Relaxed structures: P6/mmm SrPd5(0001) on P6/mmm LaZn5(0001)

1 cell of SrPd5(0001) on 1 of LaZn5(0001), with [2-1-10] along [11-20]; the film is strained by +0.4% and +0.4% in the plane and −0.2% along its normal. The learned potential PET-MAD placed the film on the substrate, for up to three pairs of terminations. DFT then relaxed up to 6 Å on each side of the interface, with the rest of the substrate held and the rest of the film rigid, and the same atoms of each slab alone.

The interface (3 La, 15 Pd, 3 Sr and 15 Zn atoms), relaxed in r2SCAN+rVV10:
36
Lattice="5.4098 0 0 -2.7049 4.685 0 0 0 38.4" pbc="T T F"
Zn 1.352 2.348 7.521
Zn 4.053 2.34 7.522
Zn 0 4.683 7.523
La 0.001 0.001 9.613
Zn 2.703 1.562 9.688
Zn 0.001 3.123 9.687
Zn 2.705 0 11.733
Zn -1.351 2.341 11.735
Zn 1.353 2.344 11.735
Zn 2.695 1.566 13.822
Zn 0.011 3.116 13.822
La -2.705 4.684 13.82
Zn 1.353 2.34 15.896
Zn 4.058 2.34 15.893
Zn 0 4.682 15.893
Zn 2.703 1.558 17.913
Zn 0.003 3.118 17.913
La 2.705 4.681 18.387
Pd 1.353 2.338 19.958
Pd 4.058 2.337 19.956
Pd 0 4.68 19.956
Pd 2.696 1.561 22.181
Pd 0.011 3.112 22.181
Sr 2.706 4.679 22.45
Pd 1.353 2.336 24.407
Pd 4.058 2.336 24.404
Pd 0.001 4.679 24.404
Sr 2.704 4.678 26.502
Pd 2.705 1.554 26.582
Pd 0.002 3.118 26.582
Pd 1.353 2.335 28.749
Pd 4.06 2.335 28.748
Pd 0.002 4.679 28.749
Sr 2.705 4.68 30.641
Pd 2.707 1.56 30.951
Pd 0.001 3.12 30.95

The strained slab of P6/mmm SrPd5(0001) alone (15 Pd and 3 Sr atoms), relaxed in r2SCAN+rVV10:
18
Lattice="5.4098 0 0 -2.7049 4.685 0 0 0 24" pbc="T T F"
Pd 1.352 2.335 6.586
Pd 4.056 2.335 6.584
Pd -0.002 4.678 6.585
Sr 2.703 4.677 8.585
Pd 2.706 1.552 8.755
Pd -0.004 3.116 8.755
Pd 1.35 2.334 10.9
Pd 4.055 2.334 10.901
Pd -0.002 4.676 10.9
Sr 2.701 4.675 12.993
Pd 2.702 1.551 13.073
Pd -0.002 3.115 13.072
Pd 1.35 2.332 15.24
Pd 4.057 2.332 15.239
Pd -0.001 4.676 15.239
Sr 2.702 4.677 17.132
Pd 2.704 1.557 17.442
Pd -0.002 3.117 17.441

The interface (3 La, 15 Pd, 3 Sr and 15 Zn atoms), relaxed in r2SCAN+rVV10:
36
Lattice="5.4098 0 0 -2.7049 4.685 0 0 0 38.4" pbc="T T F"
La 0.001 0.002 7.632
Zn 2.709 1.568 7.625
Zn 0 3.121 7.622
Zn 2.696 0 9.71
Zn -1.352 2.342 9.716
Zn 1.349 2.341 9.712
La 0 0.002 11.818
Zn 2.702 1.559 11.808
Zn 0.001 3.123 11.808
Zn -1.344 2.34 13.898
Zn 1.352 2.332 13.902
Zn -0.002 4.681 13.896
Zn 2.719 1.601 15.941
Zn 0.029 3.086 15.979
La -2.69 4.681 16.053
Zn 2.762 0.092 17.929
Zn -1.299 2.431 18.112
Zn 1.22 2.129 18.199
Pd -1.696 4.428 19.673
Pd 1.115 3.936 19.943
Pd 2.809 1.79 20.065
Pd 2.476 0.102 22.088
Pd 2.647 3.454 22.092
Sr -0.125 1.784 22.197
Pd 2.576 1.769 24.249
Pd -1.482 4.111 24.329
Pd 1.223 4.117 24.28
Sr -0.135 1.768 26.38
Pd 2.572 0.208 26.459
Pd 2.571 3.329 26.46
Pd 2.572 1.769 28.626
Pd -1.484 4.11 28.625
Pd 1.219 4.11 28.626
Sr -0.134 1.77 30.518
Pd 2.572 0.21 30.827
Pd 2.573 3.335 30.829

The interface (3 La, 15 Pd, 3 Sr and 15 Zn atoms), relaxed in r2SCAN+rVV10:
36
Lattice="5.4098 0 0 -2.7049 4.685 0 0 0 38.4" pbc="T T F"
La 0.001 0.002 7.51
Zn 2.709 1.568 7.503
Zn 0 3.121 7.5
Zn 2.696 0 9.589
Zn -1.352 2.342 9.594
Zn 1.349 2.341 9.59
La 0 0.002 11.696
Zn 2.702 1.559 11.687
Zn 0.001 3.123 11.686
Zn 1.351 2.342 13.803
Zn 4.056 2.342 13.786
Zn -0.001 4.684 13.786
La 2.704 4.684 15.793
Zn 2.712 1.556 15.909
Zn -0.009 3.127 15.909
Zn 1.35 2.34 18.029
Zn 4.056 2.34 18.022
Zn -0.002 4.683 18.021
Pd 2.702 1.558 20.018
Pd -0.002 3.121 20.018
Sr 2.703 4.682 20.453
Pd 1.35 2.339 22.265
Pd 4.055 2.339 22.274
Pd -0.002 4.682 22.274
Pd 2.692 1.564 24.462
Pd 0.007 3.114 24.462
Sr 2.702 4.681 24.551
Pd 1.349 2.339 26.641
Pd 4.056 2.337 26.641
Pd -0.003 4.682 26.641
Pd 2.704 1.563 28.796
Pd 0.002 3.124 28.796
Sr -0.001 0.001 28.897
Pd 2.703 0 30.983
Pd 1.347 2.342 30.984
Pd 4.054 2.341 30.982

The strained slab of P6/mmm SrPd5(0001) alone (15 Pd and 3 Sr atoms), relaxed in r2SCAN+rVV10:
18
Lattice="5.4098 0 0 -2.7049 4.685 0 0 0 24" pbc="T T F"
Pd 2.706 1.554 6.541
Pd -0.006 3.12 6.541
Sr 2.702 4.679 6.876
Pd 1.35 2.337 8.759
Pd 4.055 2.337 8.761
Pd -0.002 4.679 8.762
Pd 2.699 1.556 10.929
Pd 0 3.115 10.929
Sr 2.702 4.678 11.008
Pd 1.349 2.335 13.098
Pd 4.056 2.333 13.099
Pd -0.003 4.678 13.099
Pd 2.704 1.559 15.254
Pd 0.002 3.12 15.253
Sr 2.705 4.682 15.354
Pd 1.348 2.338 17.441
Pd 4.054 2.336 17.439
Pd -0.001 4.681 17.441
